Relaxed point defects in Zr5Al3N (P63/mcm)

Each is one defect in a periodic cell, named by the atoms that it adds and removes. Nearby atoms may have rearranged, and its site needn't be the most stable one. Unless it was free, the lattice is the bulk crystal's, which may come from another functional.

One N vacancy (Al18N5Zr30), relaxed in r2SCAN:
53
Lattice="8.2281 0 -5.6442 -4.114 7.1257 -5.6442 4.114 7.1257 5.6442" pbc="T T T"
N 4.114 7.126 -8.562
Zr 5.038 5.526 -7.037
Zr 2.267 7.126 -7.037
Zr 5.038 8.726 -7.037
Al 6.586 2.844 -6.872
Al -0.831 7.126 -6.872
Al 6.586 11.408 -6.872
N 4.114 7.126 -5.667
Zr 4 2.441 -5.644
Zr 0.114 4.685 -5.644
Zr 7.29 1.625 -4.157
Al 5.79 4.223 -4.215
Zr 3.195 5.534 -4.238
Zr -2.237 7.126 -4.157
Al 0.762 7.126 -4.215
Zr 5.952 7.126 -4.238
Zr 3.195 8.717 -4.238
Al 5.79 10.028 -4.215
Zr 7.29 12.626 -4.157
Al 1.651 2.86 -4.131
Al 9.039 7.126 -4.131
Al 1.651 11.391 -4.131
Zr 4.114 2.243 -2.822
Zr -0.114 4.684 -2.822
Zr 8.342 4.684 -2.822
N 4.114 7.126 -2.822
Zr -0.114 9.567 -2.822
Zr 8.342 9.567 -2.822
Zr 4.114 12.008 -2.822
Zr 0.938 1.625 -1.487
Al 6.577 2.86 -1.513
Al -0.811 7.126 -1.513
Zr 10.465 7.126 -1.487
Al 6.577 11.391 -1.513
Zr 0.938 12.626 -1.487
Al 2.438 4.223 -1.43
Zr 5.033 5.534 -1.406
Zr 2.276 7.126 -1.406
Al 7.466 7.126 -1.43
Zr 5.033 8.717 -1.406
Al 2.438 10.028 -1.43
Zr 4.228 2.441 0
Zr 8.114 4.685 0
Zr 0 4.882 0
N 4.114 7.126 0.023
Zr 0 9.37 0
Al 1.642 2.844 1.228
Al 9.059 7.126 1.228
Al 1.642 11.408 1.228
Zr 3.19 5.526 1.393
Zr 5.961 7.126 1.393
Zr 3.19 8.726 1.393
N 4.114 7.126 2.917
